Relaxed structures from a DFT study of Sc at the Σ11 (113)[1-10] symmetric tilt grain boundary in fcc Rh

They can include metastable forms and reference structures, such as a clean host or a free molecule. Learned potentials proposed many of the starting structures, and made any amorphous part.

A bicrystal and its third vector (Rh167Sc), relaxed in r2SCAN:
168
Lattice="9.4061 4.4566 0 0 8.9132 0 0 0 27.7757" pbc="T T T"
Rh 1.345 3.237 0
Rh 4.029 3.237 0
Rh 6.719 3.236 0
Rh 0 7.693 0
Rh 2.687 7.693 0
Rh 5.374 7.693 0
Rh 8.061 7.693 0
Rh 1.343 5.668 1.268
Rh 4.031 5.668 1.268
Rh 6.718 5.668 1.268
Rh 9.405 5.667 1.268
Rh 2.687 10.124 1.267
Rh 5.375 10.124 1.268
Rh 8.062 10.125 1.268
Rh 0 3.649 2.322
Rh 5.373 3.649 2.322
Rh 2.687 3.65 2.325
Rh 1.342 8.106 2.325
Rh 4.032 8.106 2.325
Rh 6.719 8.107 2.327
Rh 8.061 12.564 2.327
Rh 1.344 1.628 3.507
Rh 2.687 6.084 3.508
Rh 5.376 6.083 3.507
Rh 8.062 6.086 3.509
Rh 4.03 10.541 3.507
Rh 6.718 10.542 3.509
Rh 9.404 10.54 3.507
Rh 1.342 4.051 4.646
Rh 4.031 4.05 4.646
Rh 6.719 4.052 4.647
Rh 0 8.507 4.643
Rh 2.687 8.508 4.643
Rh 5.374 8.507 4.643
Rh 8.06 8.509 4.646
Rh 0 2.029 5.79
Rh 2.687 2.026 5.792
Rh 1.344 6.483 5.79
Rh 4.029 6.483 5.789
Rh 6.717 6.484 5.789
Rh 5.373 10.942 5.79
Rh 8.062 10.941 5.789
Rh 2.687 4.457 6.937
Rh 5.375 4.458 6.936
Rh 8.063 4.459 6.938
Rh 1.344 8.915 6.934
Rh 4.029 8.915 6.934
Rh 6.716 8.916 6.938
Rh 9.405 8.915 6.936
Rh 1.341 2.433 8.085
Rh 4.032 2.433 8.085
Rh 0 6.89 8.077
Rh 2.687 6.889 8.084
Rh 5.374 6.89 8.077
Rh 8.059 6.893 8.084
Rh 6.72 11.35 8.084
Rh 1.339 4.866 9.227
Rh 4.034 4.866 9.227
Rh 6.718 4.865 9.23
Rh 9.389 4.866 9.205
Rh 2.687 9.325 9.227
Rh 5.39 9.322 9.205
Rh 8.062 9.321 9.23
Rh -0.001 2.839 10.373
Rh 2.687 2.818 10.38
Rh 5.374 2.839 10.373
Rh 1.346 7.291 10.366
Rh 4.028 7.291 10.366
Rh 6.713 7.291 10.377
Rh 8.066 11.748 10.377
Rh 1.331 0.81 11.533
Rh 2.687 5.225 11.527
Rh 5.386 5.292 11.541
Rh 4.041 9.723 11.533
Rh 9.393 9.748 11.54
Rh 8.065 5.275 11.552
Rh 6.714 9.732 11.552
Rh 1.347 3.26 12.616
Rh 4.027 3.26 12.616
Rh 6.72 3.255 12.616
Rh 0.017 7.724 12.618
Rh 2.687 7.661 12.604
Rh 5.357 7.724 12.618
Rh 8.06 7.711 12.616
Rh 1.338 5.671 13.886
Rh 4.035 5.671 13.886
Rh 6.686 5.682 13.887
Rh 9.355 5.703 13.886
Sc 2.687 10.036 13.887
Rh 8.094 10.139 13.887
Rh 5.424 10.159 13.887
Rh 1.347 3.259 15.16
Rh 4.027 3.259 15.16
Rh 6.719 3.254 15.16
Rh 0.016 7.723 15.158
Rh 2.687 7.66 15.172
Rh 5.357 7.723 15.158
Rh 8.06 7.711 15.159
Rh 1.332 0.81 16.241
Rh 2.687 5.226 16.247
Rh 5.387 5.292 16.234
Rh 8.065 5.276 16.223
Rh 4.042 9.724 16.241
Rh 6.715 9.732 16.223
Rh 9.393 9.749 16.234
Rh 0 2.838 17.401
Rh 2.687 2.818 17.394
Rh 5.374 2.838 17.401
Rh 1.346 7.29 17.409
Rh 4.028 7.29 17.409
Rh 6.714 7.291 17.398
Rh 8.066 11.748 17.398
Rh 1.34 4.864 18.548
Rh 4.034 4.864 18.548
Rh 6.718 4.863 18.545
Rh 2.687 9.323 18.548
Rh 8.062 9.32 18.545
Rh 9.39 4.864 18.57
Rh 5.39 9.321 18.57
Rh 1.341 2.433 19.69
Rh 4.033 2.433 19.69
Rh 0 6.89 19.698
Rh 2.687 6.889 19.691
Rh 5.374 6.89 19.698
Rh 8.059 6.893 19.691
Rh 6.721 11.35 19.691
Rh 2.687 4.456 20.839
Rh 5.375 4.458 20.839
Rh 8.063 4.459 20.838
Rh 1.344 8.915 20.841
Rh 4.03 8.915 20.841
Rh 6.716 8.915 20.837
Rh 9.405 8.914 20.839
Rh 0.001 2.028 21.986
Rh 2.687 2.025 21.983
Rh 1.344 6.482 21.986
Rh 4.03 6.482 21.986
Rh 6.718 6.483 21.986
Rh 5.373 10.941 21.986
Rh 8.063 10.94 21.986
Rh 1.343 4.051 23.129
Rh 4.031 4.051 23.129
Rh 6.719 4.053 23.129
Rh 0 8.508 23.132
Rh 2.687 8.508 23.132
Rh 5.374 8.508 23.132
Rh 8.06 8.51 23.128
Rh 1.343 1.628 24.269
Rh 2.687 6.084 24.268
Rh 5.375 6.083 24.269
Rh 8.062 6.086 24.267
Rh 4.03 10.541 24.269
Rh 6.718 10.542 24.267
Rh 9.404 10.54 24.269
Rh 6.719 8.106 25.45
Rh 8.061 12.563 25.45
Rh 0 3.648 25.454
Rh 2.687 3.649 25.451
Rh 5.373 3.648 25.454
Rh 1.342 8.105 25.451
Rh 4.032 8.105 25.451
Rh 1.343 5.668 26.508
Rh 4.031 5.668 26.508
Rh 6.718 5.668 26.508
Rh 9.405 5.667 26.508
Rh 2.687 10.124 26.508
Rh 5.375 10.124 26.508
Rh 8.062 10.125 26.508

A bicrystal and its third vector (Rh71Sc), relaxed in r2SCAN:
72
Lattice="4.0312 4.4566 0.0001 -4.0312 4.4566 0 0.0002 0.0002 27.8262" pbc="T T T"
Rh -1.343 3.241 0.001
Rh 1.345 3.234 0.001
Rh -0.001 7.691 0.001
Rh -0.001 1.21 1.267
Rh -1.344 5.669 1.269
Rh 1.345 5.667 1.267
Rh -2.687 3.648 2.323
Rh 0 3.648 2.323
Rh 2.688 3.65 2.329
Rh -1.343 1.627 3.509
Rh 1.343 1.626 3.509
Rh 0.001 6.083 3.509
Rh -1.343 4.05 4.643
Rh 1.346 4.05 4.648
Rh -0.001 8.507 4.648
Rh 0.001 2.026 5.792
Rh -1.343 6.48 5.79
Rh 1.343 6.482 5.792
Rh -2.686 4.456 6.936
Rh -0.001 4.456 6.936
Rh 2.688 4.456 6.943
Rh -1.343 2.436 8.089
Rh 1.345 2.43 8.084
Rh -0.001 6.887 8.084
Rh -0.013 0.403 9.21
Rh -1.343 4.865 9.23
Rh 1.357 4.86 9.21
Rh -0.006 2.84 10.382
Rh -1.344 7.273 10.401
Rh 1.35 7.297 10.382
Rh 2.688 5.234 11.535
Rh -2.685 5.289 11.53
Rh -0.002 5.289 11.53
Rh -1.344 3.195 12.624
Rh 1.339 3.281 12.637
Rh 0.005 7.738 12.637
Rh 0 1.237 13.914
Sc -1.343 5.579 13.914
Rh 1.344 5.693 13.914
Rh -1.343 3.195 15.204
Rh 1.34 3.282 15.191
Rh 0.006 7.738 15.191
Rh 2.688 5.234 16.294
Rh -2.684 5.289 16.298
Rh -0.002 5.289 16.298
Rh -0.005 2.84 17.446
Rh -1.343 7.273 17.427
Rh 1.351 7.297 17.446
Rh -0.012 0.403 18.618
Rh -1.343 4.865 18.599
Rh 1.358 4.86 18.619
Rh -1.343 2.436 19.739
Rh 1.345 2.43 19.744
Rh 0 6.887 19.744
Rh -2.685 4.456 20.892
Rh -0.001 4.456 20.892
Rh 2.688 4.456 20.885
Rh 0.001 2.026 22.036
Rh -1.343 6.481 22.038
Rh 1.344 6.482 22.036
Rh -1.343 4.05 23.184
Rh 1.346 4.051 23.18
Rh -0.001 8.507 23.18
Rh -1.343 1.627 24.319
Rh 1.344 1.626 24.319
Rh 0.001 6.083 24.319
Rh -2.686 3.649 25.505
Rh 0 3.649 25.505
Rh 2.688 3.65 25.499
Rh 0 1.21 26.561
Rh -1.343 5.669 26.559
Rh 1.345 5.667 26.561

A bicrystal and its third vector (Rh23Sc), relaxed in r2SCAN:
24
Lattice="2.6874 0 0.0001 1.3437 4.4566 0.0001 0.0008 0.0002 27.9579" pbc="T T T"
Rh 1.343 3.23 0
Rh 2.686 1.206 1.268
Rh 2.686 3.646 2.321
Rh 1.343 1.624 3.509
Rh 1.343 4.047 4.646
Rh 2.686 2.022 5.785
Rh 2.686 4.452 6.937
Rh 1.343 2.426 8.082
Rh 2.686 0.393 9.199
Rh 2.686 2.832 10.405
Rh 1.342 0.832 11.547
Rh 1.343 3.246 12.627
Sc 2.684 1.202 13.979
Rh 1.344 3.247 15.332
Rh 1.344 0.832 16.411
Rh 2.687 2.832 17.554
Rh 2.687 0.393 18.76
Rh 1.344 2.426 19.877
Rh 2.688 4.452 21.022
Rh 2.688 2.022 22.174
Rh 1.344 4.047 23.312
Rh 1.344 1.624 24.45
Rh 2.688 3.646 25.638
Rh 2.688 1.206 26.691
